Relaxed structures: P63mc CdSe(11-20) on P42/mnm MgSb2O6(001)

2 cells of CdSe(11-20) on 5 of MgSb2O6(001), with [1-10-1] along [120]; the film is strained by +4.3% and −1.9% in the plane and −0.9% along its normal. The learned potential PET-MAD placed the film on the substrate, for up to three pairs of terminations. DFT then relaxed up to 6 Å on each side of the interface, with the rest of the substrate held and the rest of the film rigid, and the same atoms of each slab alone.

The interface (44 Cd, 20 Mg, 120 O, 40 Sb and 44 Se atoms), relaxed in r2SCAN+rVV10:
268
Lattice="4.6503 9.3006 0 -9.3006 4.6503 0 0 0 53.76" pbc="T T F"
O -5.927 3.37 6.564
O -1.277 3.37 6.564
O -8.02 5.928 6.568
O -3.37 5.928 6.568
O 1.28 5.928 6.568
O -5.927 8.02 6.564
O -1.277 8.02 6.564
O 3.373 8.02 6.564
O -3.37 10.578 6.568
O 1.28 10.578 6.568
Sb 0 0 7.004
Sb -4.65 4.65 7.004
Sb 0 4.65 7.004
Sb -4.65 9.3 7.004
Sb 0 9.3 7.004
Mg -2.326 2.324 8.178
Mg -6.976 6.974 8.178
Mg -2.326 6.974 8.178
Mg 2.325 6.974 8.178
Mg -2.326 11.624 8.178
O -0.915 0.913 8.48
O -3.736 3.735 8.479
O 0.914 3.735 8.479
O -5.565 5.564 8.48
O -0.915 5.564 8.48
O -3.736 8.385 8.479
O 0.914 8.385 8.479
O -5.565 10.214 8.48
O -0.915 10.214 8.48
O -3.736 13.035 8.479
O -6.056 3.246 9.975
O -1.405 3.246 9.975
Sb -9.299 4.649 10.015
Sb -4.649 4.649 10.015
Sb 0.001 4.649 10.015
O -7.896 6.054 9.976
O -3.246 6.054 9.976
O 1.405 6.054 9.976
O -6.056 7.896 9.975
O -1.405 7.896 9.975
O 3.245 7.897 9.975
Sb -4.649 9.299 10.015
Sb 0.001 9.299 10.015
O -3.246 10.704 9.976
O 1.405 10.704 9.976
O -0.921 0.924 11.48
Sb -2.325 2.325 11.475
O -3.727 3.727 11.481
O 0.923 3.727 11.481
O -5.572 5.574 11.48
O -0.921 5.574 11.48
Sb -6.975 6.975 11.475
Sb -2.325 6.975 11.475
Sb 2.326 6.975 11.475
O -3.727 8.378 11.481
O 0.923 8.378 11.481
O -5.572 10.225 11.48
O -0.921 10.225 11.48
Sb -2.325 11.625 11.475
O -3.727 13.028 11.481
Mg 0 0 13.044
O -6.087 3.213 13.044
O -1.437 3.213 13.044
Mg -4.65 4.65 13.044
Mg 0 4.65 13.044
O -7.864 6.087 13.044
O -3.213 6.087 13.044
O 1.437 6.087 13.044
O -6.087 7.864 13.044
O -1.437 7.864 13.044
O 3.213 7.864 13.044
Mg -4.65 9.301 13.044
Mg 0 9.301 13.044
O -3.213 10.737 13.044
O 1.437 10.737 13.044
O -0.921 0.921 14.629
Sb -2.325 2.325 14.594
O -3.729 3.729 14.629
O 0.921 3.729 14.629
O -5.571 5.571 14.629
O -0.921 5.571 14.629
Sb -6.975 6.975 14.594
Sb -2.325 6.975 14.594
Sb 2.325 6.975 14.594
O -3.729 8.38 14.629
O 0.921 8.38 14.629
O -5.571 10.221 14.629
O -0.921 10.221 14.629
Sb -2.325 11.626 14.594
O -3.729 13.03 14.629
Sb 0 0 16.12
O -6.055 3.246 16.085
O -1.404 3.246 16.085
Sb -4.65 4.65 16.12
Sb 0 4.65 16.12
O -7.896 6.055 16.085
O -3.246 6.055 16.085
O 1.404 6.055 16.085
O -6.055 7.896 16.085
O -1.404 7.896 16.085
O 3.246 7.896 16.085
Sb -4.65 9.301 16.12
Sb 0 9.301 16.12
O -3.246 10.705 16.085
O 1.404 10.705 16.085
O -0.888 0.888 17.671
Mg -2.325 2.325 17.671
O -3.762 3.762 17.671
O 0.888 3.762 17.671
O -5.539 5.539 17.671
O -0.888 5.539 17.671
Mg -6.975 6.975 17.671
Mg -2.325 6.975 17.671
Mg 2.325 6.975 17.671
O -3.762 8.412 17.671
O 0.888 8.412 17.671
O -5.539 10.189 17.671
O -0.888 10.189 17.671
Mg -2.325 11.626 17.671
O -3.762 13.063 17.671
Sb -4.647 4.644 19.227
Sb 0.005 4.638 19.224
O -3.198 6.001 19.248
O 1.395 6.049 19.235
O -6.036 7.876 19.248
O -1.391 7.909 19.234
O 3.217 7.907 19.245
Sb -4.657 9.306 19.241
Sb 0.007 9.312 19.222
Sb 4.628 9.291 19.222
O -6.079 3.272 19.264
O -1.424 3.277 19.258
O -7.898 6.035 19.251
O -3.254 10.706 19.253
O 1.404 10.715 19.25
O -0.914 0.971 20.695
Sb -2.337 2.337 20.734
O -3.765 3.714 20.74
O 0.961 3.721 20.713
O -5.56 5.551 20.731
O -0.805 5.603 20.735
Sb -6.964 6.947 20.717
Sb -2.26 6.944 20.699
Sb 2.276 6.972 20.722
O -3.703 8.304 20.684
O 0.902 8.413 20.728
O -5.594 10.217 20.72
O -0.924 10.293 20.685
Sb -2.37 11.654 20.738
O -3.768 13.039 20.722
O 3.168 8.033 22.128
O -1.372 3.282 22.223
O -1.264 7.892 22.227
O -3.251 10.54 22.164
O -7.871 6.032 22.299
O -3.078 6.077 22.259
O -6.078 7.792 22.256
O 1.418 10.83 22.325
Mg -0.068 0.094 22.37
O -6.316 3.246 22.414
Mg 0.225 4.625 22.414
Mg -4.643 4.677 22.407
O 1.649 6.128 22.442
Mg -4.473 8.928 22.449
Mg -0.13 9.566 22.362
Sb 3.215 6.82 23.64
Sb -1.988 6.918 23.74
Sb -2.269 2.558 23.793
Sb -6.952 6.873 23.807
Sb -2.599 11.383 23.798
O -4.249 12.546 23.796
O -1.126 1.007 23.896
O -0.959 5.333 23.887
O -3.801 3.689 23.982
O -5.389 5.777 23.961
O -5.245 9.86 24.007
O -1.064 10.286 24.006
O 1.201 3.714 24.058
O -3.488 8.023 24.092
O 2.541 7.496 25.251
Cd -5.151 4.3 25.62
Cd 0.286 4.95 25.701
Cd 3.771 9.439 25.833
Se -7.605 5.544 25.99
Se -0.812 7.538 26.026
Se -1.543 3.026 26.248
Cd -3.379 8.599 26.185
Se -3.174 11.144 26.391
Cd -5.705 11.239 27.218
Cd 0.192 9.552 27.55
Se 1.768 4.856 27.847
Se -4.995 2.834 27.852
Se -4.175 6.822 27.899
Cd -2.928 4.467 28.026
Cd -6.808 7.012 28.054
Se 2.705 8.961 28.143
Se -0.617 8.229 29.836
Se -4.199 10.787 29.781
Cd -0.904 1.291 29.928
Cd 0.382 5.788 29.937
Cd -2.087 12.346 29.888
Cd -3.257 8.335 29.975
Se -1.499 3.881 30.098
Se -7.597 5.599 30.074
Se -5.226 2.654 32.063
Cd -3.203 4.368 32.063
Se 1.749 4.979 32.063
Se -4.044 6.923 32.061
Cd -6.692 7.08 32.06
Se 2.931 9.249 32.061
Cd 0.283 9.405 32.06
Cd -5.528 11.343 32.063
Cd -0.879 1.267 34.206
Se -1.739 3.817 34.209
Cd 0.285 5.53 34.209
Se -7.532 5.761 34.207
Se -0.556 8.086 34.207
Cd -3.204 8.242 34.206
Se -4.064 10.792 34.209
Cd -2.04 12.506 34.209
Se -5.226 2.654 36.355
Cd -3.203 4.368 36.355
Se 1.749 4.979 36.355
Se -4.044 6.923 36.352
Cd -6.692 7.08 36.352
Se 2.931 9.249 36.352
Cd 0.283 9.405 36.352
Cd -5.528 11.343 36.355
Cd -0.879 1.267 38.498
Se -1.739 3.817 38.5
Cd 0.285 5.53 38.501
Se -7.532 5.761 38.498
Se -0.556 8.086 38.498
Cd -3.204 8.242 38.498
Se -4.064 10.792 38.5
Cd -2.04 12.506 38.501
Se -5.226 2.654 40.646
Cd -3.203 4.368 40.647
Se 1.749 4.979 40.646
Se -4.044 6.923 40.644
Cd -6.692 7.08 40.644
Se 2.931 9.249 40.644
Cd 0.283 9.405 40.644
Cd -5.528 11.343 40.647
Cd -0.879 1.301 42.746
Cd -3.204 8.276 42.746
Se -1.758 3.841 42.806
Cd 0.268 5.56 42.75
Se -7.528 5.792 42.805
Se -0.553 8.118 42.805
Se -4.083 10.816 42.806
Cd -2.057 12.535 42.75
Se -5.266 2.689 44.919
Se 1.709 5.014 44.919
Se -4.029 6.977 44.916
Se 2.946 9.302 44.916
Cd -3.216 4.383 44.993
Cd -6.683 7.1 44.993
Cd 0.292 9.425 44.993
Cd -5.541 11.359 44.993
Cd -0.607 1.785 46.517
Cd -0.238 5.782 46.522
Cd -2.932 8.761 46.517
Cd -2.563 12.758 46.522
Se -1.878 3.914 47.204
Se -7.476 5.923 47.204
Se -0.501 8.248 47.204
Se -4.204 10.889 47.204

The strained slab of P63mc CdSe(11-20) alone (44 Cd and 44 Se atoms), relaxed in r2SCAN+rVV10:
88
Lattice="4.6503 9.3006 0 -9.3006 4.6503 0 0 0 35.84" pbc="T T F"
Se -1.879 3.92 7.071
Se -7.475 5.931 7.069
Se -0.5 8.256 7.069
Se -4.204 10.896 7.071
Cd -0.606 1.792 7.755
Cd -0.238 5.79 7.753
Cd -2.932 8.768 7.755
Cd -2.563 12.765 7.753
Cd -3.215 4.391 9.282
Cd -6.683 7.108 9.279
Cd 0.292 9.433 9.279
Cd -5.54 11.366 9.282
Se -5.265 2.696 9.356
Se 1.71 5.021 9.356
Se -4.029 6.984 9.357
Se 2.946 9.309 9.357
Cd -0.879 1.309 11.526
Se -1.758 3.848 11.47
Cd 0.269 5.567 11.524
Se -7.529 5.8 11.467
Se -0.554 8.125 11.467
Cd -3.204 8.284 11.526
Se -4.083 10.824 11.47
Cd -2.056 12.543 11.524
Se -5.227 2.662 13.629
Cd -3.203 4.375 13.63
Se 1.749 4.987 13.629
Se -4.045 6.931 13.627
Cd -6.693 7.087 13.627
Se 2.931 9.256 13.627
Cd 0.283 9.412 13.627
Cd -5.528 11.351 13.63
Cd -0.88 1.274 15.773
Se -1.739 3.824 15.775
Cd 0.285 5.538 15.776
Se -7.532 5.768 15.773
Se -0.557 8.093 15.773
Cd -3.205 8.25 15.773
Se -4.064 10.8 15.775
Cd -2.04 12.513 15.776
Se -5.227 2.662 17.921
Cd -3.203 4.375 17.922
Se 1.749 4.987 17.921
Se -4.045 6.931 17.919
Cd -6.693 7.087 17.919
Se 2.931 9.256 17.919
Cd 0.283 9.412 17.919
Cd -5.528 11.351 17.922
Cd -0.88 1.274 20.064
Se -1.739 3.824 20.067
Cd 0.285 5.538 20.067
Se -7.532 5.768 20.065
Se -0.557 8.093 20.065
Cd -3.205 8.25 20.064
Se -4.064 10.8 20.067
Cd -2.04 12.513 20.067
Se -5.227 2.662 22.213
Cd -3.203 4.375 22.213
Se 1.749 4.987 22.213
Se -4.045 6.931 22.211
Cd -6.693 7.087 22.21
Se 2.931 9.256 22.211
Cd 0.283 9.412 22.21
Cd -5.528 11.351 22.213
Cd -0.88 1.308 24.312
Cd 0.268 5.567 24.317
Cd -3.205 8.284 24.312
Cd -2.057 12.543 24.317
Se -1.758 3.848 24.373
Se -7.529 5.8 24.372
Se -0.553 8.125 24.372
Se -4.084 10.824 24.373
Se -5.267 2.696 26.485
Se 1.709 5.021 26.485
Se -4.03 6.984 26.482
Se 2.946 9.309 26.482
Cd -3.217 4.391 26.56
Cd -6.684 7.108 26.56
Cd 0.291 9.433 26.56
Cd -5.542 11.366 26.56
Cd -0.608 1.793 28.084
Cd -0.239 5.79 28.089
Cd -2.933 8.768 28.084
Cd -2.564 12.765 28.089
Se -1.879 3.921 28.771
Se -7.477 5.931 28.771
Se -0.501 8.256 28.771
Se -4.204 10.897 28.771
